Relaxed structures: Rh(001) on Zr-ended CaZrO3(010) (orthorhombic perovskite structure)

The metal film is strained to fit the substrate, and the learned potential PET-MAD placed it. DFT then relaxed the substrate's upper half and the film's two nearest planes, with the rest of the film rigid.

The substrate's slab alone (16 Ca, 48 O and 16 Zr atoms), relaxed in r2SCAN+rVV10:
80
Lattice="5.5648 5.7553 0 -5.5648 5.7553 0 0 0 33.1037" pbc="T T F"
O -2.242 2.582 5.5
O -0.542 5.46 5.5
O 5.023 5.46 5.5
O -2.242 8.337 5.5
Ca -0.135 3.235 5.663
Ca -2.648 6.112 5.663
Ca 2.917 6.112 5.663
Ca -0.135 8.99 5.663
O 1.04 1.773 7.01
O -3.823 4.65 7.01
O 1.742 4.651 7.01
O 1.04 7.528 7.01
Zr 2.763 2.894 7.43
Zr -5.546 5.772 7.43
Zr 0.019 5.772 7.43
Zr 2.763 8.65 7.43
O -1.039 3.954 7.862
O -1.744 6.832 7.862
O 3.821 6.832 7.862
O -1.04 9.709 7.862
Ca -0.068 2.574 9.476
O 2.183 3.121 9.471
Ca -2.714 5.451 9.477
Ca 2.85 5.451 9.477
O -4.966 5.999 9.471
O 0.599 5.999 9.471
Ca -0.068 8.329 9.476
O 2.183 8.876 9.471
O -1.097 4.028 11
O -1.686 6.906 11
O 3.879 6.906 11
O -1.097 9.783 11
Zr 2.779 2.876 11.458
Zr -5.561 5.753 11.459
Zr 0.003 5.753 11.459
Zr 2.779 8.631 11.458
O 1.095 1.729 11.929
O -3.878 4.607 11.929
O 1.687 4.607 11.929
O 1.096 7.484 11.929
O -2.177 2.635 13.466
Ca 0.076 3.178 13.466
O -0.605 5.513 13.466
O 4.96 5.513 13.466
Ca -2.859 6.055 13.466
Ca 2.706 6.056 13.466
O -2.177 8.391 13.466
Ca 0.076 8.933 13.466
O 1.128 1.696 14.967
O -3.911 4.574 14.966
O 1.654 4.574 14.966
O 1.128 7.452 14.967
Zr -0.002 0.015 15.444
Zr -2.78 2.892 15.444
Zr 2.785 2.892 15.444
Zr -0.002 5.77 15.444
O -1.117 4.049 15.948
O -1.665 6.927 15.947
O 3.899 6.927 15.947
O -1.117 9.805 15.948
O 2.148 3.099 17.46
O -4.93 5.977 17.46
O 0.634 5.977 17.46
O 2.148 8.854 17.46
Ca -0.157 2.624 17.583
Ca -2.625 5.502 17.583
Ca 2.939 5.502 17.583
Ca -0.157 8.379 17.583
O -1.201 4.181 19.013
O -1.581 7.059 19.013
O 3.983 7.059 19.013
O -1.201 9.936 19.013
Zr 2.654 2.866 19.369
Zr -5.436 5.743 19.369
Zr 0.129 5.743 19.369
Zr 2.654 8.621 19.369
O 1.073 1.756 19.832
O -3.855 4.634 19.832
O 1.71 4.634 19.832
O 1.073 7.511 19.832

The strained film alone (36 Rh atoms), relaxed in r2SCAN+rVV10:
36
Lattice="5.5648 5.7553 0 -5.5648 5.7553 0 0 0 33.1037" pbc="T T F"
Rh -0.682 1.935 22.166
Rh -2.537 3.854 22.166
Rh 1.173 3.854 22.166
Rh -4.392 5.772 22.166
Rh -0.682 5.772 22.166
Rh 3.028 5.772 22.166
Rh -2.537 7.69 22.166
Rh 1.173 7.69 22.166
Rh -0.682 9.609 22.166
Rh 1.171 1.934 24.006
Rh -0.684 3.852 24.006
Rh 3.026 3.852 24.006
Rh -2.539 5.771 24.006
Rh 1.171 5.771 24.006
Rh 4.881 5.771 24.006
Rh -0.684 7.689 24.006
Rh 3.026 7.689 24.006
Rh 1.171 9.608 24.006
Rh -0.684 1.935 25.911
Rh -2.539 3.853 25.911
Rh 1.171 3.853 25.911
Rh -4.394 5.771 25.911
Rh -0.684 5.771 25.911
Rh 3.026 5.771 25.911
Rh -2.539 7.69 25.911
Rh 1.171 7.69 25.911
Rh -0.684 9.608 25.911
Rh 1.171 1.934 27.805
Rh -0.684 3.853 27.805
Rh 3.026 3.853 27.805
Rh -2.539 5.771 27.805
Rh 1.171 5.771 27.805
Rh 4.881 5.771 27.805
Rh -0.684 7.69 27.805
Rh 3.026 7.69 27.805
Rh 1.171 9.608 27.805
